Relaxed structures from a DFT study of interstitial H in amorphous InGaZnO4 of low density (5.53 g/cm³)

They can include metastable forms and reference structures, such as a clean host or a free molecule. Learned potentials proposed many of the starting structures, and made any amorphous part.

A periodic cell (24 Ga, 1 H, 24 In, 96 O and 24 Zn atoms, charge -1), relaxed in r2SCAN:
169
Lattice="13.1141 0 0 0 13.1141 0 0 0 13.1141" pbc="T T T"
O 5.669 2.848 0.194
O 11.4 5.939 0.333
In 9.38 6.322 0.406
O 12.11 0.523 0.511
O 8.058 1.646 0.529
O 11.76 10.21 0.504
O 3.642 5.213 0.577
Zn 0.556 10.063 0.646
O 2.72 2.457 0.833
Zn 1.877 4.252 0.835
O 6.542 9.248 1.043
O 6.067 12.335 0.982
O 8.15 4.632 1.058
O 3.754 8.127 1.136
In 7.693 11.073 1.119
Ga 4.719 9.748 1.185
O 2.388 12.337 1.26
O 6.199 6.493 1.627
Ga 4.374 6.498 1.699
Zn 4.647 2.893 1.794
Ga 2.522 0.936 1.903
O 9.957 0.546 1.982
In 10.739 9.198 2.017
Zn 12.221 5.839 2.115
O 9.301 7.565 2.14
O 9.329 10.64 2.226
Ga 11.844 0.781 2.333
O 0.756 4.758 2.31
O 12.29 7.779 2.287
Ga 8.469 1.522 2.371
O 1.218 9.865 2.442
O 4.207 1.131 2.629
O 4.27 10.709 2.702
Ga 2.46 11.166 2.715
Ga 7.406 4.542 2.847
O 1.034 1.176 2.892
O 11.796 2.548 2.926
In 7.304 7.797 2.929
In 5.41 12.637 3.041
O 5.718 3.825 3.138
O 8.774 3.152 3.224
O 3.681 6.037 3.34
H 1.358 7.157 3.284
O 6.92 11.228 3.32
O 7.118 0.889 3.446
Zn 0.597 2.971 3.393
Ga 0.194 8.731 3.512
O 11.147 5.227 3.721
Ga 1.855 5.603 3.657
O 12.236 12.72 3.658
Ga 10.514 3.485 3.801
Zn 9.773 6.587 3.83
O 5.458 8.226 3.838
O 7.916 5.945 3.879
O 11.665 9.747 3.922
Zn 8.716 10.932 4.044
O 2.431 3.751 4.085
O 2.237 11.905 4.356
O 7.982 9.094 4.516
Ga 4.475 6.984 4.699
In 5.924 10.036 4.717
Ga 11.554 11.395 4.7
In 0.816 0.169 4.891
In 4.416 3.677 4.868
Ga 6.834 1.284 5.197
O 0.472 8.532 5.332
O 9.865 11.821 5.263
O 4.96 11.855 5.337
O 0.356 2.11 5.418
O 5.016 1.741 5.458
O 1.482 5.768 5.493
O 10.315 7.274 5.575
O 10.512 3.369 5.665
O 5.112 5.562 5.679
O 3.45 8.064 5.753
Zn 1.439 3.777 5.987
Zn 3.075 11.652 6.044
O 12.815 11.757 6.041
O 7.322 2.824 6.072
Ga 1.739 7.484 6.125
Zn 8.805 8.433 6.108
In 11.105 5.349 6.318
Zn 11.9 8.257 6.266
O 7.405 13.065 6.406
Zn 3.592 1.32 6.764
O 3.131 3.261 6.814
O 5.985 9.722 6.803
O 2.142 0.115 6.948
In 12.12 2.191 6.976
O 12.806 4.171 7.017
In 8.996 2.981 7.204
In 9.263 12.407 7.202
Zn 4.332 8.82 7.317
In 5.796 11.99 7.335
O 7.674 7.313 7.403
O 8.923 10.031 7.364
In 5.972 5.952 7.486
O 10.265 1.37 7.559
Zn 6.125 2.221 7.587
O 12.031 6.71 7.605
O 3.449 10.51 7.564
O 9.524 4.925 7.723
Ga 12.627 11.1 7.728
O 11.911 9.39 7.817
O 1.6 7.361 7.923
Zn 0.512 5.678 7.994
O 5.027 0.708 8.126
O 5.455 3.993 8.238
O 11.025 11.841 8.352
In 7.263 9.413 8.451
Ga 8.743 6.296 8.61
O 4.719 7.32 8.589
O 12.748 1.167 8.704
Zn 10.31 9.973 8.783
O 7.623 2.639 8.881
In 3.439 3.743 8.86
O 0.82 11.309 9.014
O 6.508 11.238 9.134
In 1.518 0.394 9.187
O 1.697 4.765 9.2
Ga 2.636 10.729 9.158
Zn 2.824 7.41 9.329
Zn 11.848 7.661 9.287
O 8.805 13.051 9.283
O 7.114 5.697 9.404
In 10.941 0.449 9.617
O 9.799 7.362 9.618
O 3.016 1.927 9.757
Ga 6.511 4.003 9.927
O 3.128 12.23 10.03
Zn 4.649 0.385 10.067
Zn 5.907 7.134 10.236
O 2.479 9.212 10.211
Ga 8.129 1.523 10.307
O 7.136 8.544 10.28
O 9.22 10.073 10.381
Zn 7.879 11.764 10.477
O 4.711 4.339 10.675
O 12.757 6.355 10.655
O 12.012 9.126 10.681
O 6.659 0.492 10.92
Ga 1.126 5.343 10.851
Zn 0.633 9.888 10.865
Ga 8.83 8.18 11.022
O 9.821 1.541 11.133
O 2.619 6.519 11.123
O 0.951 0.844 11.29
O 7.559 3.298 11.274
O 11.456 12.367 11.359
In 2.522 2.091 11.836
Ga 4.02 5.485 11.911
O 4.975 7.123 11.905
In 10.621 10.458 11.91
O 1.645 4.049 12.026
O 4.002 0.549 12.07
O 7.979 6.818 12.101
In 3.007 8.412 12.242
O 1.022 11.296 12.229
In 12.167 7.571 12.302
Ga 13.046 12.807 12.264
Zn 2.997 11.948 12.367
O 10.087 8.333 12.476
O 8.816 11.772 12.511
O 0.932 8.491 12.613
O 3.922 10.263 12.71
In 9.989 0.444 12.928
In 5.941 0.816 12.853
Ga 7.43 3.359 13.08
Zn 6.498 7.534 13.08

A periodic cell (24 Ga, 1 H, 24 In, 96 O and 24 Zn atoms, charge -1), relaxed in HSE06:
169
Lattice="13.1141 0 0 0 13.1141 0 0 0 13.1141" pbc="T T T"
O 5.705 2.806 0.219
O 11.382 5.955 0.307
In 9.374 6.332 0.419
O 12.079 0.532 0.508
O 8.105 1.657 0.523
O 11.737 10.252 0.519
O 3.653 5.225 0.563
Zn 0.529 10.064 0.656
O 2.743 2.431 0.822
Zn 1.913 4.231 0.83
O 6.525 9.284 1.011
O 6.117 12.366 0.983
O 8.138 4.64 1.057
O 3.748 8.13 1.122
In 7.701 11.066 1.103
Ga 4.707 9.75 1.173
O 2.392 12.346 1.272
O 6.193 6.535 1.628
Ga 4.372 6.507 1.69
Zn 4.703 2.846 1.825
Ga 2.544 0.936 1.919
O 9.932 0.506 1.986
In 10.734 9.199 2.003
Zn 12.241 5.84 2.074
O 9.293 7.571 2.143
O 9.303 10.605 2.223
Ga 11.79 0.762 2.332
O 0.773 4.733 2.301
O 12.289 7.792 2.272
Ga 8.469 1.512 2.368
O 1.221 9.868 2.446
O 4.224 1.107 2.653
O 4.266 10.726 2.678
Ga 2.458 11.172 2.722
O 1.084 1.183 2.929
O 11.779 2.511 2.948
Ga 7.427 4.524 2.858
In 7.308 7.78 2.951
In 5.431 12.62 3.017
O 8.782 3.138 3.215
O 5.735 3.825 3.159
O 3.688 6.045 3.33
H 1.358 7.129 3.254
O 6.912 11.219 3.342
O 7.116 0.892 3.445
Zn 0.584 2.964 3.372
Ga 0.175 8.746 3.502
O 11.128 5.216 3.603
O 12.251 12.72 3.644
Ga 1.861 5.59 3.652
Ga 10.517 3.498 3.797
Zn 9.788 6.571 3.83
O 7.923 5.938 3.873
O 5.474 8.234 3.856
O 11.66 9.764 3.9
Zn 8.72 10.91 4.043
O 2.456 3.755 4.095
O 2.233 11.904 4.362
O 7.985 9.077 4.528
Ga 4.483 6.981 4.687
In 5.939 10.033 4.74
Ga 11.561 11.404 4.689
In 0.821 0.175 4.882
In 4.42 3.691 4.881
Ga 6.846 1.302 5.19
O 0.457 8.5 5.309
O 9.873 11.815 5.259
O 0.349 2.103 5.437
O 4.965 11.84 5.374
O 5.043 1.781 5.496
O 1.469 5.753 5.485
O 10.326 7.23 5.594
O 10.503 3.437 5.664
O 5.116 5.567 5.684
O 3.444 8.041 5.732
Zn 1.446 3.768 5.98
O 12.812 11.766 6.032
O 7.358 2.822 6.072
Ga 1.738 7.47 6.101
Zn 8.8 8.393 6.116
Zn 3.068 11.647 6.057
Zn 11.912 8.24 6.287
In 11.089 5.348 6.409
O 7.427 13.078 6.389
Zn 3.595 1.328 6.782
O 3.128 3.264 6.836
O 5.968 9.708 6.812
O 2.147 0.121 6.958
In 12.141 2.197 6.999
O 12.802 4.166 7.046
In 9.006 2.992 7.213
In 9.287 12.444 7.176
Zn 4.306 8.81 7.3
In 5.832 12.021 7.322
O 7.664 7.275 7.407
O 8.914 10.007 7.357
O 10.281 1.393 7.529
In 5.948 5.956 7.5
O 3.36 10.451 7.548
Zn 6.127 2.249 7.572
O 12.045 6.712 7.634
Ga 12.617 11.107 7.716
O 9.527 4.909 7.796
O 11.9 9.405 7.811
O 1.618 7.35 7.899
Zn 0.536 5.676 7.996
O 5.046 0.714 8.127
O 5.444 4.005 8.25
O 11.017 11.859 8.328
In 7.256 9.42 8.433
Ga 8.716 6.288 8.643
O 4.706 7.32 8.589
O 12.741 1.168 8.722
Zn 10.296 9.994 8.767
O 7.621 2.653 8.881
In 3.435 3.732 8.874
O 0.795 11.32 9.009
Ga 2.599 10.718 9.146
O 6.518 11.246 9.101
In 1.507 0.388 9.191
O 1.725 4.783 9.218
Zn 2.804 7.412 9.338
Zn 11.83 7.65 9.311
O 8.818 13.073 9.253
O 7.092 5.701 9.423
In 10.941 0.445 9.617
O 9.788 7.357 9.628
O 2.999 1.924 9.761
Ga 6.502 4.008 9.935
Zn 4.623 0.372 10.049
O 3.106 12.223 9.999
Zn 5.9 7.168 10.227
O 2.454 9.214 10.22
Ga 8.135 1.534 10.296
O 7.157 8.551 10.251
O 9.231 10.089 10.387
Zn 7.891 11.777 10.444
O 4.707 4.335 10.685
O 12.765 6.344 10.67
O 12.008 9.123 10.687
O 6.69 0.48 10.916
Ga 1.13 5.331 10.867
Zn 0.62 9.898 10.883
Ga 8.841 8.198 11.025
O 9.824 1.533 11.123
O 2.611 6.524 11.143
O 0.953 0.837 11.299
O 7.548 3.293 11.275
O 11.456 12.367 11.345
In 2.516 2.076 11.838
Ga 4.03 5.505 11.903
O 4.973 7.138 11.895
In 10.624 10.467 11.914
O 4.012 0.538 12.045
O 1.636 4.025 12.026
O 7.994 6.858 12.121
In 2.979 8.417 12.249
O 1.003 11.309 12.246
In 12.159 7.568 12.289
Ga 13.027 12.817 12.266
Zn 2.981 11.948 12.383
O 10.1 8.355 12.476
O 8.835 11.776 12.524
O 0.911 8.495 12.621
O 3.899 10.258 12.705
In 5.947 0.803 12.82
In 9.973 0.449 12.923
Ga 7.45 3.349 13.081
Zn 6.491 7.56 13.078

A periodic cell (24 Ga, 24 In, 96 O and 24 Zn atoms), relaxed in r2SCAN:
168
Lattice="13.1141 0 0 0 13.1141 0 0 0 13.1141" pbc="T T T"
O 5.634 2.867 0.241
In 9.376 6.322 0.403
O 11.423 6.047 0.462
O 11.796 9.878 0.451
O 12.051 0.465 0.554
O 8.016 1.653 0.557
O 3.582 5.252 0.607
Zn 0.607 10.035 0.654
O 2.684 2.471 0.866
Zn 1.84 4.253 0.861
O 6.545 9.233 1.043
O 6.073 12.305 0.983
O 8.128 4.644 1.079
O 3.741 8.204 1.097
Ga 4.733 9.808 1.136
In 7.705 11.048 1.138
O 2.353 12.342 1.268
O 6.135 6.495 1.662
Ga 4.311 6.577 1.677
Zn 4.618 2.909 1.85
Ga 2.529 0.938 1.922
O 9.88 0.515 2.01
In 10.737 9.125 2.081
Zn 12.206 5.867 2.245
O 9.298 7.537 2.17
O 9.375 10.624 2.216
Ga 11.738 0.765 2.353
Ga 8.409 1.521 2.398
O 0.779 4.767 2.412
O 12.37 7.773 2.538
O 1.221 9.868 2.473
O 4.236 1.102 2.592
O 4.269 10.724 2.679
Ga 2.47 11.181 2.72
O 11.731 2.551 2.892
Ga 7.38 4.556 2.857
In 7.281 7.799 2.932
O 1.08 1.166 2.962
In 5.418 12.61 3.046
O 8.729 3.151 3.246
O 5.685 3.869 3.177
O 3.442 6.331 3.299
O 6.938 11.203 3.315
Zn 0.493 2.903 3.431
O 7.091 0.869 3.496
Ga 0.103 8.978 3.635
Ga 2.027 5.253 3.702
O 12.2 12.8 3.723
Ga 10.463 3.464 3.828
O 11.112 5.203 3.801
O 7.88 5.953 3.902
Zn 9.731 6.574 3.88
O 5.454 8.235 3.871
O 11.6 9.872 3.974
Zn 8.737 10.918 4.034
O 2.631 3.567 4.082
O 2.175 11.831 4.385
O 8.003 9.084 4.517
Ga 4.438 7.015 4.705
In 5.965 10.034 4.749
Ga 11.482 11.512 4.776
In 0.836 0.18 4.931
In 4.546 3.596 4.984
Ga 6.813 1.208 5.26
O 0.472 8.475 5.346
O 4.961 11.831 5.334
O 9.784 11.885 5.294
O 0.329 2.146 5.414
O 1.421 5.726 5.353
O 4.99 1.64 5.508
O 10.313 7.277 5.601
O 10.485 3.321 5.686
O 5.049 5.57 5.667
O 3.417 8.059 5.795
Zn 3.079 11.647 6.036
O 7.257 2.791 6.101
Zn 1.417 3.738 6.071
Ga 1.73 7.396 6.112
Zn 8.793 8.428 6.131
O 12.775 11.809 6.084
In 11.08 5.331 6.316
Zn 11.9 8.218 6.336
O 7.352 13.029 6.493
Zn 3.559 1.307 6.832
O 5.99 9.702 6.826
O 2.104 0.107 6.933
O 3.111 3.26 6.861
In 12.072 2.174 6.984
O 12.781 4.16 7.025
In 8.951 2.959 7.217
Zn 4.325 8.83 7.337
In 9.211 12.378 7.269
O 7.642 7.296 7.399
O 8.922 10.014 7.389
In 5.721 11.946 7.388
In 5.934 5.944 7.486
O 10.225 1.357 7.596
O 3.515 10.572 7.601
Zn 6.101 2.171 7.656
O 9.489 4.905 7.706
O 11.976 6.678 7.664
O 11.92 9.394 7.833
Ga 12.601 11.115 7.759
O 1.592 7.206 7.893
Zn 0.418 5.622 8.102
O 4.979 0.682 8.18
O 5.416 3.981 8.246
O 10.995 11.829 8.394
In 7.265 9.405 8.486
Ga 8.708 6.273 8.597
O 4.686 7.309 8.59
O 12.714 1.156 8.712
Zn 10.314 9.946 8.818
O 7.593 2.627 8.911
In 3.399 3.753 8.913
O 0.813 11.316 9.027
In 1.478 0.402 9.231
Ga 2.633 10.751 9.17
O 6.483 11.214 9.171
O 1.601 4.68 9.274
Zn 2.791 7.39 9.313
O 8.773 13.044 9.333
O 7.08 5.683 9.4
Zn 11.782 7.615 9.36
In 10.908 0.441 9.649
O 9.748 7.344 9.616
O 2.975 1.925 9.788
Ga 6.482 3.997 9.943
Zn 4.623 0.389 10.124
O 3.089 12.24 10.081
Zn 5.867 7.106 10.238
O 2.456 9.201 10.165
Ga 8.094 1.517 10.348
O 7.085 8.521 10.303
O 9.177 10.052 10.385
Zn 7.845 11.745 10.508
O 4.678 4.334 10.697
O 12.708 6.375 10.735
O 11.976 9.139 10.684
Ga 1.077 5.356 10.907
Zn 0.609 9.889 10.86
O 6.627 0.487 10.968
Ga 8.771 8.142 11.026
O 2.598 6.507 11.105
O 9.795 1.541 11.165
O 0.903 0.853 11.327
O 7.521 3.292 11.298
O 11.42 12.337 11.396
In 2.479 2.102 11.869
Ga 3.979 5.482 11.932
O 4.947 7.112 11.918
In 10.573 10.426 11.931
O 3.967 0.574 12.107
O 1.594 4.057 12.076
O 7.937 6.752 12.109
In 3.037 8.439 12.19
O 0.982 11.289 12.251
Ga 13.009 12.8 12.289
In 12.153 7.665 12.374
Zn 2.965 11.964 12.362
O 10.003 8.299 12.456
O 8.815 11.743 12.534
O 0.981 8.497 12.591
O 3.944 10.304 12.653
In 9.936 0.437 12.946
In 5.901 0.825 12.904
Ga 7.391 3.373 13.103
Zn 6.482 7.505 13.093

A periodic cell (24 Ga, 1 H, 24 In, 96 O and 24 Zn atoms, charge +1), relaxed in r2SCAN:
169
Lattice="13.1141 0 0 0 13.1141 0 0 0 13.1141" pbc="T T T"
Ga 7.255 3.426 0.036
O 5.484 3 0.341
In 9.382 6.293 0.409
O 11.847 9.813 0.394
O 11.938 0.408 0.491
O 11.434 6.034 0.484
O 7.867 1.681 0.594
O 2.101 2.272 0.709
O 3.525 5.346 0.658
Zn 0.596 10.249 0.651
H 1.325 7.983 0.777
Zn 1.926 4.175 0.874
O 6.047 12.196 0.891
O 3.753 8.318 1.026
O 6.544 9.243 0.969
Ga 4.773 9.93 1.043
O 8.152 4.637 1.098
In 7.725 11.016 1.092
O 2.196 12.275 1.284
O 6.111 6.531 1.69
Ga 4.291 6.699 1.66
Ga 2.563 0.895 1.818
O 9.76 0.464 1.968
O 4.399 1.044 2.081
Zn 4.681 3.058 2.109
In 10.768 9.118 2.061
O 9.441 10.651 2.139
O 9.33 7.545 2.157
Ga 11.579 0.683 2.287
Zn 12.276 5.809 2.253
Ga 8.335 1.534 2.405
O 1.248 9.783 2.412
O 0.836 4.649 2.462
O 12.4 7.737 2.481
O 4.259 10.77 2.622
Ga 2.451 11.132 2.744
O 11.745 2.456 2.832
Ga 7.579 4.535 2.922
In 7.315 7.774 2.945
In 5.44 12.585 2.978
O 1.592 1.267 3.292
Zn 0.481 2.784 3.314
O 8.846 3.1 3.251
O 6.028 3.724 3.336
O 3.364 6.544 3.269
O 6.979 11.185 3.258
O 7.077 0.818 3.514
O 3.317 3.659 3.513
Ga 2.246 5.122 3.605
Ga 0.136 8.92 3.609
O 12.329 12.796 3.58
Ga 10.557 3.426 3.833
O 11.178 5.167 3.795
O 8.001 5.975 3.929
Zn 9.847 6.602 3.851
O 5.512 8.279 3.888
O 11.672 9.885 3.924
Zn 8.789 10.937 3.966
O 2.063 11.638 4.435
O 8.079 9.099 4.492
Ga 4.454 7.067 4.671
Ga 11.535 11.556 4.671
In 6.066 10.06 4.76
In 0.916 0.195 4.967
In 4.771 3.625 5.061
O 9.835 11.928 5.209
Ga 6.737 1.145 5.269
O 1.644 5.512 5.29
O 0.468 8.261 5.275
O 4.977 11.821 5.292
O 4.914 1.563 5.362
O 0.288 2.188 5.388
O 5.108 5.64 5.643
O 10.363 7.279 5.604
O 10.455 3.316 5.69
O 3.413 8.052 5.798
Ga 1.782 7.236 6.027
Zn 3.115 11.603 5.987
O 12.733 11.917 6.045
O 7.14 2.745 6.132
Zn 8.816 8.419 6.122
Zn 1.329 3.722 6.164
In 11.023 5.337 6.347
Zn 11.964 8.182 6.392
O 7.326 12.977 6.479
Zn 3.572 1.311 6.762
O 3.105 3.265 6.764
O 6.021 9.717 6.833
O 2.118 0.102 6.902
In 11.991 2.165 6.931
O 12.709 4.17 7.049
In 8.875 2.955 7.205
In 9.196 12.369 7.209
Zn 4.349 8.844 7.298
O 7.664 7.327 7.42
O 8.909 10.038 7.354
In 5.699 11.92 7.408
In 5.928 5.996 7.495
O 10.141 1.346 7.561
O 3.575 10.607 7.601
Zn 6.079 2.151 7.742
O 9.423 4.894 7.694
O 11.912 6.678 7.747
Ga 12.554 11.181 7.687
O 1.584 7.119 7.811
O 11.947 9.441 7.813
Zn 0.353 5.616 8.132
O 4.95 0.669 8.163
O 5.386 4.006 8.201
O 10.948 11.843 8.356
In 7.286 9.415 8.514
O 12.649 1.128 8.628
Ga 8.685 6.265 8.621
O 4.67 7.355 8.589
Zn 10.309 9.945 8.76
O 7.554 2.658 8.95
In 3.374 3.783 8.857
O 0.806 11.34 8.944
In 1.451 0.444 9.127
Ga 2.667 10.788 9.146
Zn 2.753 7.449 9.228
O 6.446 11.201 9.211
O 1.545 4.656 9.267
O 8.697 13.063 9.337
O 7.044 5.697 9.399
Zn 11.735 7.561 9.458
In 10.823 0.457 9.611
O 2.924 1.947 9.707
O 9.737 7.282 9.675
Ga 6.424 4.028 9.964
O 2.361 9.252 10.148
O 3.054 12.286 10.054
Zn 4.636 0.397 10.151
Zn 5.824 7.098 10.261
O 7.064 8.506 10.319
O 9.192 10.004 10.332
Ga 7.996 1.531 10.399
Zn 7.806 11.761 10.523
O 4.626 4.379 10.646
Zn 0.474 10.162 10.58
O 12.049 9.094 10.744
O 12.705 6.387 10.838
Ga 1.109 5.427 10.881
O 2.583 6.625 11.028
Ga 8.744 8.121 11.044
O 6.516 0.554 11.058
O 0.79 0.868 11.194
O 9.729 1.554 11.166
O 7.426 3.32 11.345
O 11.403 12.286 11.285
In 2.37 2.102 11.766
Ga 3.831 5.425 11.936
O 4.911 7.058 11.933
In 10.551 10.414 11.903
O 1.937 4.222 11.999
O 3.861 0.611 12.099
O 7.937 6.73 12.128
In 3.142 8.488 12.084
O 0.929 11.299 12.159
Ga 12.932 12.838 12.2
Zn 2.912 11.993 12.291
In 12.13 7.694 12.452
O 9.984 8.321 12.464
O 8.798 11.722 12.464
O 3.944 10.375 12.551
In 9.812 0.447 12.916
O 1.103 8.285 12.995
In 5.707 0.894 13.064
Zn 6.464 7.48 13.093

A periodic cell (24 Ga, 1 H, 24 In, 96 O and 24 Zn atoms, charge +1), relaxed in HSE06:
169
Lattice="13.1141 0 0 0 13.1141 0 0 0 13.1141" pbc="T T T"
Ga 7.303 3.418 0.044
O 5.551 2.951 0.387
In 9.368 6.306 0.422
O 11.832 9.822 0.397
O 11.901 0.41 0.472
O 11.41 6.052 0.459
O 7.959 1.7 0.591
O 3.555 5.332 0.637
O 2.125 2.262 0.703
Zn 0.578 10.251 0.659
H 1.301 7.986 0.771
Zn 1.95 4.164 0.862
O 6.505 9.3 0.894
O 6.128 12.292 0.906
O 3.727 8.29 1.014
Ga 4.733 9.893 1.04
O 8.156 4.647 1.116
In 7.719 11.013 1.07
O 2.18 12.287 1.29
Ga 4.301 6.684 1.646
O 6.121 6.586 1.687
Ga 2.55 0.898 1.837
O 9.758 0.423 1.99
In 10.757 9.11 2.047
O 4.37 1.025 2.14
O 9.404 10.607 2.126
Zn 4.723 2.999 2.152
Zn 12.278 5.806 2.213
O 9.324 7.539 2.171
Ga 11.57 0.669 2.281
Ga 8.352 1.51 2.415
O 0.855 4.65 2.445
O 1.243 9.793 2.422
O 12.391 7.74 2.461
O 4.251 10.789 2.587
Ga 2.444 11.145 2.743
O 11.725 2.434 2.843
Ga 7.6 4.506 2.943
In 5.461 12.579 2.946
In 7.328 7.731 3.001
O 1.56 1.279 3.292
Zn 0.455 2.793 3.297
O 8.853 3.077 3.26
O 3.393 6.519 3.26
O 6.964 11.172 3.264
O 6.029 3.746 3.367
O 7.07 0.826 3.516
O 3.321 3.656 3.531
Ga 2.254 5.117 3.595
Ga 0.121 8.914 3.595
O 12.329 12.787 3.569
O 11.178 5.152 3.719
Ga 10.559 3.432 3.841
O 8.022 5.949 3.942
Zn 9.872 6.579 3.859
O 5.526 8.278 3.908
O 11.664 9.885 3.899
Zn 8.786 10.916 3.952
O 2.081 11.675 4.427
O 8.073 9.084 4.507
Ga 4.457 7.064 4.667
Ga 11.539 11.549 4.657
In 6.07 10.061 4.769
In 0.907 0.201 4.963
In 4.754 3.644 5.071
O 9.84 11.906 5.201
Ga 6.755 1.157 5.271
O 1.648 5.509 5.274
O 0.457 8.244 5.254
O 4.985 11.812 5.321
O 4.948 1.611 5.426
O 0.275 2.182 5.404
O 10.37 7.242 5.627
O 10.461 3.367 5.702
O 5.105 5.646 5.657
O 3.406 8.044 5.778
Ga 1.779 7.233 6.008
Zn 3.112 11.617 5.995
O 12.741 11.903 6.026
O 7.196 2.732 6.144
Zn 8.814 8.392 6.132
Zn 1.327 3.72 6.156
In 11.01 5.338 6.422
Zn 11.979 8.17 6.408
O 7.34 12.972 6.467
Zn 3.568 1.323 6.787
O 3.096 3.274 6.786
O 6.013 9.706 6.831
O 2.112 0.115 6.9
In 12.003 2.179 6.95
O 12.712 4.173 7.065
In 8.893 2.962 7.23
In 9.208 12.383 7.183
Zn 4.331 8.846 7.281
O 7.652 7.292 7.421
O 8.901 10.021 7.355
In 5.716 11.932 7.396
O 10.158 1.362 7.543
In 5.907 5.994 7.51
O 3.548 10.592 7.602
Zn 6.086 2.167 7.728
Ga 12.55 11.183 7.671
O 9.432 4.881 7.761
O 11.927 6.679 7.769
O 1.592 7.12 7.789
O 11.937 9.455 7.801
Zn 0.375 5.619 8.132
O 4.965 0.669 8.163
O 5.377 4.011 8.213
O 10.942 11.858 8.321
In 7.276 9.417 8.492
O 12.644 1.135 8.639
Ga 8.66 6.259 8.648
O 4.656 7.357 8.582
Zn 10.302 9.963 8.749
In 3.373 3.772 8.869
O 0.792 11.343 8.936
O 7.551 2.668 8.958
In 1.437 0.444 9.135
Ga 2.646 10.786 9.141
Zn 2.734 7.45 9.23
O 6.46 11.205 9.183
O 1.576 4.684 9.275
O 8.711 13.076 9.312
O 7.023 5.697 9.413
Zn 11.719 7.531 9.487
In 10.827 0.445 9.606
O 2.9 1.948 9.707
O 9.724 7.281 9.679
Ga 6.422 4.027 9.977
O 3.031 12.285 10.043
Zn 4.624 0.384 10.134
O 2.348 9.254 10.148
Zn 5.818 7.13 10.249
O 7.084 8.51 10.289
O 9.202 10.021 10.339
Ga 8.008 1.533 10.386
Zn 7.84 11.751 10.487
Zn 0.453 10.183 10.583
O 4.626 4.368 10.657
O 12.046 9.086 10.749
Ga 1.108 5.417 10.893
O 12.707 6.375 10.857
O 6.53 0.561 11.043
O 2.574 6.626 11.041
Ga 8.752 8.136 11.044
O 0.79 0.868 11.2
O 9.736 1.531 11.156
O 11.432 12.257 11.237
O 7.429 3.322 11.353
In 2.362 2.092 11.766
Ga 3.843 5.445 11.922
O 4.903 7.08 11.919
In 10.555 10.425 11.907
O 1.923 4.204 11.996
O 3.87 0.612 12.084
O 7.944 6.763 12.143
In 3.114 8.488 12.079
O 0.911 11.311 12.17
Ga 12.912 12.844 12.191
Zn 2.895 11.999 12.303
In 12.116 7.7 12.444
O 9.984 8.343 12.463
O 8.824 11.733 12.472
O 3.901 10.365 12.562
In 9.78 0.472 12.932
In 5.725 0.905 13.012
O 1.083 8.286 12.993
Zn 6.461 7.521 13.083
